Relaxed structures: LaRhCoAs2

The amount of Ga in LaRhCoAs2 was varied, by putting it in place of one As atom (5-fold site) in cells of 20 and 10 atoms. In each cell the atoms and the lattice relaxed.

LaRhCoAs2 (P4/nmm), relaxed in PBEsol:
{"group": "P4/nmm", "origin": 2, "cell": {"a": 4.188, "c": 9.606}, "sites": [["As", "2b", 0.25, 0.75, 0.5], ["As", "2c", 0.25, 0.25, 0.1474], ["Co", "2c", 0.25, 0.25, 0.3902], ["La", "2c", 0.25, 0.25, 0.7405], ["Rh", "2a", 0.25, 0.75, 0]]}

LaRhCoAs2 (P4/nmm), relaxed in HSE06:
{"group": "P4/nmm", "origin": 2, "cell": {"a": 4.209, "c": 9.601}, "sites": [["As", "2b", 0.25, 0.75, 0.5], ["As", "2c", 0.25, 0.25, 0.1492], ["Co", "2c", 0.25, 0.25, 0.3946], ["La", "2c", 0.25, 0.25, 0.7398], ["Rh", "2a", 0.25, 0.75, 0]]}

Ga substituting for As (5-fold site) in LaRhCoAs2 (P4/nmm), 12.5% Ga, relaxed in r2SCAN:
{"group": "I4mm", "cell": {"a": 6.015, "c": 19.269}, "sites": [["As", "2a", 0, 0, 0.6763], ["As", "4b", 0, 0.5, 0.3222], ["As", "8c", 0.2495, 0.2495, 0.4996], ["Co", "2a", 0, 0, 0.0516], ["Co", "2a", 0, 0, 0.5533], ["Co", "4b", 0, 0.5, 0.4457], ["Ga", "2a", 0, 0, 0.1809], ["La", "2a", 0, 0, 0.3788], ["La", "2a", 0, 0, 0.8811], ["La", "4b", 0, 0.5, 0.1189], ["Rh", "8c", 0.2453, 0.2453, 0.7515]]}

Ga substituting for As (5-fold site) in LaRhCoAs2 (P4/nmm), 12.5% Ga, relaxed in PBEsol:
{"group": "I4mm", "cell": {"a": 5.942, "c": 19.207}, "sites": [["As", "2a", 0, 0, 0.6766], ["As", "4b", 0, 0.5, 0.3222], ["As", "8c", 0.2494, 0.2494, 0.4996], ["Co", "2a", 0, 0, 0.0527], ["Co", "2a", 0, 0, 0.5546], ["Co", "4b", 0, 0.5, 0.4445], ["Ga", "2a", 0, 0, 0.1801], ["La", "2a", 0, 0, 0.3789], ["La", "2a", 0, 0, 0.881], ["La", "4b", 0, 0.5, 0.1189], ["Rh", "8c", 0.2454, 0.2454, 0.7516]]}

Ga substituting for As (5-fold site) in LaRhCoAs2 (P4/nmm), 12.5% Ga, relaxed in HSE06:
{"group": "I4mm", "cell": {"a": 5.978, "c": 19.225}, "sites": [["As", "2a", 0, 0, 0.6757], ["As", "4b", 0, 0.5, 0.3223], ["As", "8c", 0.2492, 0.2492, 0.4996], ["Co", "2a", 0, 0, 0.0507], ["Co", "2a", 0, 0, 0.5518], ["Co", "4b", 0, 0.5, 0.4467], ["Ga", "2a", 0, 0, 0.1814], ["La", "2a", 0, 0, 0.3788], ["La", "2a", 0, 0, 0.882], ["La", "4b", 0, 0.5, 0.1182], ["Rh", "8c", 0.244, 0.244, 0.7518]]}

Ga substituting for As (5-fold site) in LaRhCoAs2 (P4/nmm), 25% Ga, relaxed in r2SCAN:
10
Lattice="4.2821 0 0 0 4.2821 0 0 0 9.5644" pbc="T T T"
Rh 0 0 0.053
Rh 2.141 2.141 0.053
As 0 2.141 1.346
La 2.141 0 2.485
Co 0 2.141 3.73
As 0 0 4.771
As 2.141 2.141 4.771
Co 2.141 0 5.763
La 0 2.141 7.038
Ga 2.141 0 8.248

Ga substituting for As (5-fold site) in LaRhCoAs2 (P4/nmm), 25% Ga, relaxed in PBEsol:
10
Lattice="4.2306 0 0 0 4.2306 0 0 0 9.5339" pbc="T T T"
Rh 0 0 0.056
Rh 2.115 2.115 0.056
As 0 2.115 1.348
La 2.115 0 2.475
Co 0 2.115 3.701
As 0 0 4.756
As 2.115 2.115 4.756
Co 2.115 0 5.764
La 0 2.115 7.019
Ga 2.115 0 8.207

Ga substituting for As (5-fold site) in LaRhCoAs2 (P4/nmm), 25% Ga, relaxed in HSE06:
10
Lattice="4.2672 0 0 0 4.2672 0 0 0 9.5295" pbc="T T T"
Rh 0 0 0.061
Rh 2.134 2.134 0.061
As 0 2.134 1.336
La 2.134 0 2.492
Co 0 2.134 3.738
As 0 0 4.752
As 2.134 2.134 4.752
Co 2.134 0 5.715
La 0 2.134 6.984
Ga 2.134 0 8.228
